Crystal record: Ba3CaBe2N4 (Amm2)

Ba3CaBe2N4 was derived from Sr2BeN2 (I4/mmm; itself a constructed crystal) by replacing Sr by Ba, then replacing 25% of the Ba by Ca in an ordered pattern.

Method
We optimised the atoms and lattice with plane-wave HSE06 in our DFT code, keeping the symmetry. For comparison we relaxed it with r2SCAN (our DFT code), the machine-learned potential PET-OMAD-S and LAK (VASP).

Computing times, on virtual CPUs of a shared AMD EPYC server
Method | k-points | One run
HSE06 (our DFT code) | 5×5×5 | 1.6 min on 2 CPUs
r2SCAN (our DFT code) | 5×5×5 | 50 s on 1 CPU
LAK (VASP) | 5×5×5 | not given
PET-OMAD-S | n/a | under 1 s on 1 CPU
One run is the wall time to compute the 10-atom cell from scratch, at fixed geometry with those k-points, plus any analysis of its bands, orbitals and charges, which differs between methods.

A machine-learned potential finds that this structure, once disturbed, distorts and gains at least 17 meV per atom.

Properties
Band gap (eV): HSE06 gives 1.72, r2SCAN gives 1.13, LAK gives 1.27
Formation energy (eV/atom): HSE06 gives −0.696, r2SCAN gives −0.862, PET-OMAD-S gives −0.761, LAK gives −0.824
Volume per atom (Å³): HSE06 gives 19.02, r2SCAN gives 19.14, PET-OMAD-S gives 18.80, LAK gives 19.67
Harmonic-mean electron mass (m_e): r2SCAN gives 1.114
Harmonic-mean hole mass (m_e): r2SCAN gives 0.75

Stability
At 0 K, HSE06 finds it unstable, with imaginary vibration at the zone centre (down to 149i cm⁻¹).

Structure
The crystal is orthorhombic, Amm2 (No. 38), with a = 5.608 Å, b = 5.679 Å, c = 11.948 Å. Its sites are Be 2a (0, 0, 0.9906), 2b (1/2, 0, 0.5144); N 2b (1/2, 0, 0.6442), 2a (0, 0, 0.1180), 2a (0, 0, 0.8621), 2b (1/2, 0, 0.3856); Ca 2b (1/2, 0, 0.8415); Ba 2a (0, 0, 0.3459), 2a (0, 0, 0.6454), 2b (1/2, 0, 0.1523). Ba has 5 N at 2.59 to 2.86 Å.